Relaxed point defects in Gd2Si2O7 (P21/c)

Each is one defect in a periodic cell, named by the atoms that it adds and removes. Nearby atoms may have rearranged, and its site needn't be the most stable one. Unless it was free, the lattice is the bulk crystal's, which may come from another functional.

One interstitial Se atom (Gd16O56SeSi16), relaxed in r2SCAN with the lattice free:
89
Lattice="6.5845 6.7374 -0.43 6.5778 -6.7353 -0.4311 17.8873 -0.0002 -13.688" pbc="T T T"
O 21.571 1.244 -13.885
O 27.889 1.346 -13.882
O 25.484 -3.528 -13.365
O 25.511 3.22 -13.417
O 22.937 6.014 -13.343
O 23.024 -0.727 -13.198
Si 26.486 -2.263 -13.057
Si 19.908 -2.238 -12.639
Si 22.382 0.622 -12.591
Si 22.328 -6.247 -12.484
Gd 25.845 1.059 -12.296
Gd 23.536 4.07 -12.291
Gd 23.535 -2.685 -12.181
O 25.559 -1.226 -12.221
O 23.526 1.604 -11.982
O 18.917 -1.207 -11.87
Gd 19.194 1.048 -11.883
O 21.182 -2.69 -11.767
O 21.205 3.929 -11.843
O 21.359 0.312 -11.4
O 16.891 1.495 -11.446
O 14.825 0.041 -10.816
O 18.572 -3.232 -10.12
O 18.551 3.581 -9.95
O 23.016 -1.782 -9.803
O 18.748 -6.151 -9.57
O 18.757 0.661 -9.602
O 16.455 -1.847 -9.476
Gd 22.977 0.704 -9.536
O 21.042 2.171 -9.494
Gd 20.696 -2.351 -9.45
O 14.412 2.11 -9.178
Gd 14.139 -2.289 -9.099
Gd 16.437 0.707 -9.096
Si 17.64 -2.794 -8.879
Si 20.042 1.125 -8.758
Si 17.573 3.957 -8.726
O 21.013 -0.17 -8.446
Si 13.472 1.087 -8.337
O 17.073 -4.078 -8.09
O 18.657 -1.862 -7.962
O 14.459 -0.17 -7.959
O 16.907 2.672 -8.027
O 19.567 1.883 -7.37
O 11.903 -2.078 -7.132
O 13.072 1.909 -6.965
O 17.183 0.141 -6.9
O 14.545 -2.684 -6.772
O 14.629 4.031 -6.657
Si 18.23 -1.07 -6.557
O 10.527 -0.002 -6.415
Si 14.136 -4.044 -6.003
O 17.259 -2.172 -5.878
Gd 17.622 2.234 -5.851
Si 14.157 2.669 -5.92
Si 11.583 -1.123 -5.83
Gd 15.057 -0.677 -5.666
O 15.394 1.68 -5.656
Gd 11.07 2.111 -5.537
O 8.756 1.627 -5.39
O 12.869 -0.383 -5.258
O 12.869 6.221 -5.284
Gd 8.474 -0.672 -5.247
O 13.208 -3.836 -4.681
O 10.748 -1.986 -4.71
O 13.153 2.841 -4.656
Se 9.892 3.812 -3.672
O 15.476 -0.182 -3.407
O 8.852 -0.419 -3.016
O 4.74 1.489 -2.578
O 13.316 -1.618 -2.488
O 11.357 1.185 -2.529
O 9.094 -3.76 -2.393
Gd 11.029 -1.129 -2.318
O 9.154 2.751 -2.156
Gd 6.904 -4.031 -1.969
O 6.644 -1.666 -2.014
Gd 6.892 2.736 -2.001
Si 10.433 -4.419 -1.887
Gd 4.539 -0.834 -1.667
Si 7.886 -0.667 -1.739
Si 7.95 6.141 -1.732
Si 10.529 2.164 -1.528
O 7.324 0.672 -1.006
O 7.449 -6.03 -0.906
O 4.908 3.456 -0.899
O 8.996 -1.446 -0.751
O 4.945 -3.385 -0.629
O 2.475 -1.455 -0.348
